Relaxed structures from a DFT study of an O vacancy in amorphous In-Ga oxide (In:Ga = 1:1)

They can include metastable forms and reference structures, such as a clean host or a free molecule. Learned potentials proposed many of the starting structures, and made any amorphous part.

A periodic cell (Ga36In36O107), relaxed in r2SCAN:
179
Lattice="13.2311 0 0 0 13.2311 0 0 0 13.2311" pbc="T T T"
Ga 0.86 3.485 0.046
O 8.083 9.675 0.005
In 3.002 0.695 0.057
O 6.657 3.921 0.141
O 6.806 6.729 0.241
In 11.275 1.136 0.3
O 9.059 5.112 0.277
In 4.85 10.653 0.451
In 10.969 4.498 0.738
O 12.679 5.55 0.746
O 4.33 8.638 0.864
O 12.82 2.568 1.014
O 1.927 4.646 0.959
O 9.286 11.8 1.101
O 4.477 5.856 1.227
Ga 0.268 9.176 1.198
O 1.827 7.639 1.323
Ga 7.589 5.196 1.362
O 6.299 11.667 1.457
O 12.257 13.075 1.549
In 5.998 2.483 1.581
O 11.854 10.117 1.638
O 1.999 0.749 1.879
O 9.769 1.348 1.886
In 5.643 7.477 2.046
In 7.89 10.387 2.021
Ga 3.397 4.618 2.066
O 4.096 2.962 2.317
In 0.726 6.043 2.344
Ga 2.993 8.884 2.342
O 1.537 10.021 2.282
O 4.226 0.082 2.582
Ga 9.376 12.898 2.578
O 7.163 3.907 2.718
O 4.023 10.465 2.714
Ga 12.114 11.593 2.748
In 2.443 11.936 2.697
In 0.133 1.197 2.76
O 10.434 4.11 2.754
O 7.226 6.393 2.805
O 12.911 7.971 2.751
Ga 11.088 8.74 2.783
O 9.331 9.234 2.852
Ga 5.964 12.746 2.939
O 6.701 1.242 3.131
O 6.64 9.025 3.24
Ga 3.286 1.575 3.284
Ga 10.316 2.388 3.333
O 10.361 6.972 3.318
O 2.458 5.328 3.464
O 7.912 12.115 3.508
O 4.03 7.864 3.616
O 0.445 12.227 3.591
O 10.672 12.306 3.761
O 1.63 2.208 3.993
Ga 11.008 5.414 3.977
O 12.841 5.358 3.993
In 8.495 7.724 4.039
O 11.882 1.809 4.153
Ga 6.684 5.016 4.166
O 11.832 9.883 4.203
In 5.103 9.85 4.428
Ga 0.06 8.638 4.477
O 9.254 1.617 4.647
O 4.878 5.094 4.676
Ga 3.39 6.383 4.671
O 5.516 11.994 4.665
Ga 7.421 1.827 4.786
O 2.655 12.366 4.844
O 1.524 7.236 4.939
O 4.222 1.596 4.992
O 7.765 6.105 5.248
O 1.19 9.813 5.298
Ga 1.037 11.635 5.436
In 10.946 0.333 5.47
O 6.893 3.486 5.494
O 10.573 4.753 5.63
Ga 0.163 6.043 5.627
In 7.515 11.962 5.592
Ga 4.189 13.032 5.56
Ga 1.422 2.738 5.702
O 12.283 7.669 5.775
O 9.323 8.769 5.754
In 4.731 3.415 6.007
In 10.868 10.263 5.964
O 3.958 9.69 6.146
O 12.596 12.275 6.072
O 6.982 0.665 6.165
O 6.803 10.088 6.213
O 0.179 4.003 6.29
In 8.644 4.742 6.495
O 3.526 6.766 6.527
O 9.526 11.956 6.451
In 2.273 8.529 6.577
O 2.744 3.582 6.731
O 1.441 1.321 6.97
In 11.491 3.329 6.957
Ga 8.098 8.926 7.059
O 11.758 1.26 7.231
O 9.446 2.983 7.299
O 0.44 6.415 7.439
O 1.51 11.575 7.45
O 4.449 12.887 7.367
Ga 0.078 0.114 7.461
Ga 12.558 7.992 7.644
In 5.272 9.38 7.658
O 11.983 9.856 7.665
O 6.756 7.953 7.814
O 4.708 2.481 8.001
Ga 2.833 2.047 8.148
In 6.109 0.771 8.155
In 0.883 4.612 8.307
O 8.711 5.77 8.257
Ga 3.917 6.309 8.269
O 1.087 8.806 8.319
Ga 9.007 11.741 8.303
O 5.441 5.284 8.448
O 8.882 9.853 8.431
O 7.281 12.241 8.554
O 12.074 4.236 8.817
In 3.149 12.008 8.767
O 7.113 2.512 8.916
O 3.982 8.078 8.892
Ga 0.445 10.689 8.877
Ga 8.937 2.632 8.988
O 11.303 7.599 8.952
O 13.114 12.592 9.135
O 2.485 5.681 9.294
In 7.101 6.566 9.341
O 4.81 10.565 9.304
O 1.755 3.014 9.398
Ga 5.782 3.708 9.37
O 10.428 11.696 9.376
O 2.636 0.692 9.458
In 10.689 9.564 9.547
O 9.487 1.003 9.651
In 10.199 6.014 9.707
In 11.428 0.113 10.068
In 1.587 7.716 10.128
O 2.007 10.911 10.149
O 9.637 3.828 10.204
O 5.53 0.298 10.289
O 12.71 9.801 10.266
In 6.324 11.607 10.424
O 8.745 7.391 10.529
Ga 4.597 8.921 10.603
Ga 1.309 1.292 10.679
O 12.692 1.672 10.732
O 6.957 4.795 10.677
O 4.781 3.144 10.836
In 11.805 3.579 10.833
In 2.708 4.082 10.948
O 5.921 7.562 10.895
Ga 8.768 0.47 11.292
Ga 5.709 1.641 11.535
O 11.259 5.563 11.451
O 3.022 8.529 11.495
O 8.076 12.011 11.487
O 0.535 4.375 11.641
O 10.495 10.077 11.736
O 7.601 1.792 11.821
O 3.702 5.642 11.786
O 5.564 10.154 11.756
Ga 1.804 11.395 11.93
In 8.476 3.748 11.981
In 13.026 6.473 12.038
O 1.446 13.199 11.96
O 10.431 13.217 12.011
In 7.637 8.088 12.096
Ga 12.289 9.801 12.068
O 2.136 2.416 12.223
In 5.661 5.409 12.231
O 10.57 2.93 12.597
Ga 9.244 11.066 12.643
O 0.534 10.519 12.898
In 3.154 7.122 13.082
O 12.523 8.251 13.057
O 5.023 1.341 13.211
O 3.186 11.752 13.211

A periodic cell (Ga36In36O107), relaxed in HSE06:
179
Lattice="13.2311 0 0 0 13.2311 0 0 0 13.2311" pbc="T T T"
Ga 0.867 3.469 0.043
In 3.006 0.698 0.06
O 6.64 3.902 0.142
O 6.773 6.699 0.242
In 11.283 1.151 0.3
O 9.038 5.089 0.286
In 4.835 10.655 0.445
In 10.954 4.516 0.74
O 12.646 5.58 0.757
O 4.337 8.642 0.87
O 12.838 2.546 1.004
O 1.89 4.624 1.003
O 9.269 11.771 1.084
O 4.453 5.859 1.247
Ga 0.258 9.186 1.197
O 1.832 7.627 1.319
Ga 7.559 5.186 1.357
O 6.284 11.632 1.47
O 12.266 13.085 1.533
In 5.979 2.48 1.591
O 11.857 10.115 1.663
O 2.014 0.741 1.878
O 9.77 1.328 1.871
In 7.883 10.367 2.014
Ga 3.375 4.622 2.082
In 5.618 7.463 2.065
O 1.55 10.027 2.238
O 4.086 2.966 2.325
In 0.717 6.048 2.344
Ga 2.985 8.879 2.336
Ga 9.379 12.875 2.55
O 4.225 0.073 2.596
In 0.149 1.193 2.741
O 7.134 3.908 2.71
O 4.006 10.459 2.724
Ga 12.132 11.611 2.725
In 2.444 11.93 2.715
O 10.453 4.094 2.752
O 7.206 6.385 2.803
O 12.918 7.982 2.762
Ga 11.085 8.741 2.799
O 9.313 9.19 2.817
Ga 5.963 12.739 2.933
O 6.703 1.232 3.119
O 6.626 9.014 3.24
Ga 3.287 1.57 3.285
Ga 10.319 2.367 3.314
O 10.367 6.963 3.329
O 2.449 5.346 3.478
O 7.92 12.102 3.492
O 4.015 7.86 3.613
O 0.458 12.217 3.58
O 10.681 12.301 3.729
O 1.633 2.186 4.001
Ga 11.016 5.402 3.976
O 12.844 5.375 4.001
In 8.489 7.693 4.015
O 11.885 1.78 4.109
Ga 6.673 4.994 4.173
O 11.799 9.855 4.233
In 5.096 9.85 4.412
Ga 0.044 8.632 4.499
O 9.263 1.611 4.635
O 4.873 5.094 4.698
Ga 3.383 6.389 4.687
O 5.524 11.983 4.657
Ga 7.431 1.814 4.78
O 2.664 12.357 4.855
O 4.228 1.584 4.985
O 1.513 7.24 4.975
O 7.773 6.076 5.23
O 1.19 9.812 5.283
In 10.973 0.308 5.426
O 6.881 3.464 5.48
Ga 1.058 11.63 5.463
O 10.583 4.76 5.634
Ga 0.157 6.047 5.643
In 7.527 11.955 5.565
Ga 4.204 13.026 5.556
Ga 1.425 2.734 5.702
O 9.273 8.727 5.739
O 12.28 7.666 5.8
In 4.734 3.392 5.989
In 10.814 10.175 5.976
O 3.981 9.653 6.129
O 12.658 12.327 6.069
O 6.998 0.645 6.155
O 6.808 10.112 6.237
O 0.187 3.996 6.295
O 9.534 11.923 6.422
In 8.668 4.782 6.511
O 3.506 6.776 6.54
In 2.268 8.554 6.582
O 2.761 3.559 6.717
O 1.437 1.334 6.985
In 11.488 3.345 6.961
Ga 8.079 8.931 7.063
O 11.725 1.283 7.172
O 9.445 3.036 7.32
O 4.458 12.905 7.365
Ga 0.038 0.186 7.453
O 0.392 6.385 7.462
O 1.574 11.487 7.468
O 11.97 9.841 7.642
Ga 12.556 7.984 7.67
In 5.269 9.394 7.658
O 6.75 7.975 7.841
O 4.723 2.488 7.992
In 6.125 0.773 8.149
Ga 2.847 2.058 8.145
In 0.882 4.603 8.313
O 8.709 5.803 8.27
Ga 3.918 6.328 8.274
O 1.087 8.773 8.334
Ga 9.012 11.742 8.275
O 8.924 9.857 8.395
O 5.433 5.301 8.484
O 7.305 12.263 8.58
O 12.101 4.185 8.821
In 3.165 12.027 8.769
O 7.117 2.512 8.917
O 4.001 8.096 8.889
Ga 0.5 10.708 8.892
Ga 8.94 2.651 8.999
O 11.295 7.623 8.986
O 13.115 12.613 9.095
O 2.483 5.697 9.295
O 4.825 10.586 9.288
O 2.638 0.705 9.45
O 1.787 3.035 9.396
Ga 5.782 3.704 9.364
In 7.084 6.572 9.354
O 10.424 11.729 9.36
In 10.724 9.614 9.521
O 9.516 1.036 9.665
In 10.172 6.054 9.738
In 11.444 0.118 10.076
In 1.583 7.676 10.136
O 9.632 3.848 10.218
O 2.028 10.948 10.167
O 5.544 0.311 10.29
O 12.715 9.86 10.252
In 6.322 11.627 10.429
O 8.706 7.357 10.566
Ga 4.594 8.934 10.598
Ga 1.322 1.306 10.678
O 12.707 1.683 10.703
O 6.952 4.794 10.687
O 4.789 3.15 10.835
In 11.805 3.587 10.834
O 5.915 7.583 10.902
In 2.705 4.09 10.953
Ga 8.785 0.471 11.286
O 11.271 5.572 11.433
Ga 5.718 1.649 11.539
O 3.026 8.496 11.478
O 8.084 12.018 11.486
O 0.531 4.372 11.658
O 10.5 10.089 11.718
O 5.526 10.193 11.745
O 7.614 1.793 11.816
O 3.695 5.617 11.83
Ga 1.799 11.418 11.944
O 10.455 0.022 12.003
In 8.473 3.746 11.981
In 13.019 6.475 12.049
O 1.463 13.223 11.962
In 7.61 8.054 12.118
Ga 12.294 9.813 12.051
O 2.149 2.425 12.22
In 5.651 5.372 12.228
O 10.592 2.954 12.605
Ga 9.221 11.032 12.63
O 0.517 10.547 12.891
O 12.54 8.272 13.042
In 3.169 7.135 13.087
O 5.018 1.347 13.21
O 8.062 9.651 13.224
O 3.191 11.764 13.206

A periodic cell (Ga36In36O107), relaxed in r2SCAN:
179
Lattice="13.2311 0 0 0 13.2311 0 0 0 13.2311" pbc="T T T"
O 8.203 9.598 0.005
O 3.196 11.769 0.018
In 3.041 0.716 0.09
Ga 0.855 3.389 0.079
O 6.545 3.926 0.097
O 6.714 6.689 0.181
In 11.275 1.106 0.321
O 9.004 5.079 0.28
In 4.839 10.607 0.428
In 10.878 4.397 0.811
O 4.308 8.597 0.832
O 12.501 5.57 0.935
O 1.836 4.623 0.994
O 12.794 2.525 1.059
O 9.301 11.781 1.094
O 4.4 5.814 1.191
Ga 0.273 9.129 1.193
Ga 7.485 5.187 1.297
O 1.814 7.601 1.267
O 6.298 11.625 1.442
In 5.966 2.468 1.566
O 11.862 10.082 1.635
O 12.26 13.037 1.555
O 1.985 0.735 1.886
O 9.778 1.322 1.908
In 5.591 7.437 2.004
In 7.893 10.356 1.994
Ga 3.344 4.59 2.059
O 1.542 9.998 2.241
O 4.044 2.926 2.282
Ga 2.984 8.836 2.275
In 0.722 6.032 2.386
O 4.228 0.077 2.546
Ga 9.382 12.864 2.584
O 7.114 3.896 2.676
O 4.014 10.433 2.685
Ga 12.113 11.559 2.745
In 2.453 11.909 2.66
In 0.125 1.157 2.791
O 10.379 4.082 2.829
O 7.188 6.377 2.767
O 12.918 7.955 2.765
Ga 11.084 8.713 2.785
O 9.336 9.244 2.884
Ga 5.963 12.724 2.909
O 6.696 1.223 3.112
O 6.632 8.994 3.213
Ga 3.272 1.549 3.296
O 10.354 6.964 3.331
Ga 10.304 2.352 3.37
O 2.449 5.296 3.489
O 7.911 12.091 3.498
O 4.011 7.842 3.597
O 0.451 12.194 3.576
O 10.677 12.272 3.772
O 1.618 2.19 4.016
O 12.836 5.346 4.038
Ga 11.007 5.411 4.004
In 8.463 7.705 4.008
Ga 6.675 4.996 4.135
O 11.875 1.781 4.177
O 11.829 9.853 4.211
In 5.096 9.83 4.388
Ga 0.06 8.617 4.491
O 5.512 11.976 4.636
O 9.236 1.573 4.668
O 4.876 5.075 4.671
Ga 3.405 6.363 4.669
Ga 7.4 1.804 4.771
O 2.661 12.385 4.811
O 1.522 7.213 4.947
O 4.232 1.584 4.986
O 7.761 6.079 5.214
O 1.191 9.815 5.274
Ga 1.046 11.645 5.403
In 10.934 0.313 5.486
O 6.895 3.47 5.473
In 7.503 11.957 5.58
Ga 4.201 13.017 5.554
Ga 1.427 2.764 5.714
O 10.578 4.772 5.669
Ga 0.181 6.014 5.672
O 12.297 7.653 5.81
O 9.296 8.725 5.754
In 10.806 10.221 5.929
In 4.734 3.408 6.009
O 3.964 9.717 6.123
O 12.622 12.307 6.067
O 6.957 0.652 6.157
O 6.801 10.092 6.218
O 0.192 4.024 6.345
O 9.528 11.939 6.443
In 8.63 4.733 6.488
O 3.57 6.796 6.521
In 2.298 8.525 6.525
O 2.754 3.591 6.739
O 1.439 1.37 7.001
In 11.495 3.354 6.995
Ga 8.071 8.914 7.056
O 11.74 1.278 7.244
O 9.446 2.99 7.314
Ga 0.075 0.182 7.437
O 1.515 11.593 7.406
O 4.469 12.839 7.358
O 0.505 6.425 7.481
Ga 12.591 7.964 7.659
In 5.252 9.402 7.651
O 11.95 9.87 7.653
O 6.72 7.963 7.817
O 4.709 2.485 8
In 6.102 0.778 8.152
Ga 2.83 2.103 8.195
O 8.728 5.798 8.231
O 1.064 8.899 8.203
Ga 3.934 6.342 8.279
Ga 9.036 11.729 8.302
In 0.918 4.632 8.39
O 5.485 5.314 8.399
O 8.893 9.841 8.412
Ga 0.243 10.731 8.621
O 7.323 12.267 8.553
In 3.12 12.014 8.749
O 7.102 2.529 8.923
O 12.08 4.261 8.858
O 3.888 8.135 8.922
Ga 8.925 2.622 8.995
O 11.337 7.592 8.96
O 13.082 12.563 9.072
O 2.673 5.461 9.265
In 7.117 6.564 9.333
O 4.857 10.59 9.32
O 2.631 0.685 9.438
Ga 5.76 3.741 9.358
O 10.467 11.66 9.368
O 1.765 3.012 9.516
In 10.657 9.508 9.568
O 9.507 1.004 9.665
In 10.214 5.994 9.684
In 11.44 0.108 10.069
O 9.599 3.834 10.211
In 1.745 8.612 10.176
O 12.841 9.69 10.224
O 2.031 10.856 10.161
O 5.54 0.314 10.273
In 6.391 11.662 10.421
O 8.787 7.416 10.508
Ga 4.756 9.039 10.612
Ga 1.362 1.393 10.693
O 12.707 1.656 10.726
O 6.869 4.851 10.702
O 4.77 3.138 10.818
O 5.956 7.627 10.82
In 11.772 3.552 10.867
In 2.732 4.282 11.055
Ga 8.805 0.495 11.325
O 11.215 5.554 11.448
O 1.446 6.938 11.391
Ga 5.717 1.659 11.518
O 8.139 12.024 11.494
O 3.245 8.864 11.622
O 0.438 4.324 11.741
O 10.559 10.104 11.688
O 7.609 1.802 11.82
O 5.739 10.215 11.784
O 1.516 0.013 11.935
In 8.374 3.804 11.948
Ga 1.847 11.442 11.949
Ga 12.331 9.795 12.03
O 10.468 13.203 12.014
In 7.641 8.033 12.098
In 5.375 5.379 12.227
O 2.188 2.464 12.263
In 12.907 6.361 12.267
O 10.55 2.894 12.607
Ga 9.28 11.044 12.636
O 0.572 10.503 12.849
In 3.054 7.118 12.861
O 12.518 8.257 13.03
O 5.053 1.314 13.195

A periodic cell (Ga36In36O107), relaxed in HSE06:
179
Lattice="13.2311 0 0 0 13.2311 0 0 0 13.2311" pbc="T T T"
O 3.186 11.775 0.034
In 3.037 0.715 0.083
Ga 0.866 3.393 0.072
O 6.528 3.905 0.108
O 6.686 6.663 0.187
In 11.293 1.131 0.319
O 8.98 5.064 0.283
In 4.821 10.617 0.444
In 10.864 4.435 0.807
O 4.311 8.601 0.843
O 12.496 5.582 0.925
O 12.832 2.503 1.047
O 1.817 4.61 1.029
O 9.284 11.75 1.079
O 4.39 5.806 1.202
Ga 0.261 9.136 1.195
Ga 7.458 5.175 1.302
O 1.815 7.589 1.266
O 6.286 11.595 1.469
O 12.274 13.049 1.534
In 5.949 2.461 1.582
O 11.864 10.079 1.662
O 2.006 0.725 1.885
O 9.779 1.303 1.889
In 5.567 7.424 2.017
In 7.885 10.337 1.991
Ga 3.331 4.592 2.074
O 1.553 10.002 2.201
O 4.042 2.932 2.303
Ga 2.976 8.829 2.273
In 0.714 6.034 2.386
O 4.233 0.067 2.567
Ga 9.382 12.844 2.555
O 7.093 3.893 2.675
O 3.998 10.425 2.698
Ga 12.129 11.581 2.716
In 2.456 11.903 2.665
In 0.146 1.157 2.766
O 10.401 4.069 2.818
O 7.164 6.369 2.769
O 12.92 7.961 2.775
Ga 11.079 8.714 2.804
O 9.315 9.195 2.845
Ga 5.966 12.718 2.917
O 6.702 1.215 3.11
O 6.619 8.982 3.22
Ga 3.277 1.539 3.298
Ga 10.308 2.333 3.345
O 10.355 6.953 3.342
O 2.443 5.313 3.497
O 7.922 12.082 3.491
O 3.996 7.835 3.596
O 0.463 12.184 3.561
O 10.687 12.27 3.734
O 1.624 2.166 4.021
Ga 11.009 5.398 4.003
O 12.835 5.363 4.043
In 8.456 7.677 3.991
O 11.88 1.752 4.126
Ga 6.664 4.975 4.145
O 11.794 9.824 4.242
In 5.09 9.828 4.377
Ga 0.041 8.608 4.51
O 5.521 11.963 4.638
O 9.249 1.572 4.655
O 4.872 5.071 4.696
Ga 3.4 6.364 4.685
Ga 7.414 1.793 4.773
O 2.669 12.37 4.816
O 4.236 1.566 4.986
O 1.507 7.213 4.977
O 7.772 6.051 5.198
O 1.189 9.812 5.255
In 10.958 0.289 5.437
Ga 1.058 11.639 5.405
O 6.884 3.45 5.465
In 7.514 11.949 5.564
Ga 4.209 13.003 5.555
Ga 1.428 2.751 5.713
O 10.585 4.771 5.671
Ga 0.171 6.014 5.684
O 9.251 8.697 5.743
O 12.291 7.653 5.835
In 10.767 10.149 5.95
In 4.734 3.381 5.994
O 3.987 9.676 6.112
O 12.667 12.341 6.055
O 6.975 0.634 6.155
O 0.196 4.008 6.34
O 6.804 10.118 6.252
O 9.538 11.909 6.42
In 8.651 4.767 6.504
O 3.543 6.797 6.535
In 2.294 8.542 6.517
O 2.766 3.56 6.728
O 1.433 1.37 7.008
In 11.491 3.359 6.994
Ga 8.054 8.923 7.063
O 11.715 1.291 7.177
O 9.446 3.037 7.337
Ga 0.041 0.227 7.424
O 1.551 11.521 7.414
O 4.471 12.849 7.363
O 0.447 6.383 7.5
O 11.957 9.872 7.641
Ga 12.589 7.947 7.683
In 5.245 9.397 7.66
O 6.715 7.976 7.835
O 4.722 2.488 7.992
In 6.112 0.784 8.148
Ga 2.844 2.098 8.188
O 1.06 8.864 8.202
O 8.711 5.812 8.252
Ga 3.91 6.352 8.293
Ga 9.041 11.732 8.279
In 0.912 4.608 8.389
O 5.464 5.337 8.448
O 8.936 9.844 8.383
Ga 0.246 10.735 8.597
O 7.348 12.293 8.578
In 3.117 12.016 8.747
O 7.105 2.54 8.927
O 12.103 4.2 8.858
O 3.871 8.146 8.928
Ga 8.927 2.647 9.011
O 11.308 7.619 8.97
O 13.071 12.574 9.032
O 2.646 5.463 9.268
O 4.881 10.597 9.312
O 2.633 0.682 9.423
Ga 5.76 3.744 9.363
In 7.095 6.575 9.352
O 10.464 11.692 9.357
O 1.791 3.011 9.511
In 10.693 9.558 9.55
O 9.535 1.042 9.68
In 10.188 6.026 9.708
In 11.453 0.118 10.076
O 9.593 3.858 10.235
In 1.794 8.621 10.153
O 12.841 9.728 10.203
O 2.061 10.854 10.177
O 5.56 0.338 10.271
In 6.396 11.696 10.428
O 8.756 7.361 10.549
Ga 4.776 9.092 10.633
Ga 1.375 1.401 10.684
O 12.724 1.666 10.703
O 6.848 4.864 10.727
O 4.777 3.139 10.822
O 5.986 7.705 10.816
In 11.783 3.565 10.87
In 2.732 4.282 11.046
Ga 8.825 0.507 11.324
O 11.253 5.572 11.415
O 1.44 6.987 11.397
Ga 5.726 1.669 11.528
O 8.154 12.037 11.491
O 3.264 8.86 11.621
O 0.458 4.34 11.742
O 10.56 10.109 11.675
O 7.622 1.811 11.82
O 5.691 10.309 11.796
O 1.547 0.021 11.918
In 8.352 3.817 11.942
O 10.494 0.018 12.008
Ga 12.336 9.8 12.011
Ga 1.848 11.447 11.955
In 7.64 7.985 12.127
O 2.195 2.471 12.257
In 5.348 5.337 12.256
In 12.92 6.376 12.265
O 10.597 2.928 12.62
Ga 9.252 11.01 12.624
O 0.552 10.529 12.839
In 3.047 7.139 12.855
O 12.525 8.272 13.021
O 5.043 1.319 13.198
O 8.17 9.581 13.222
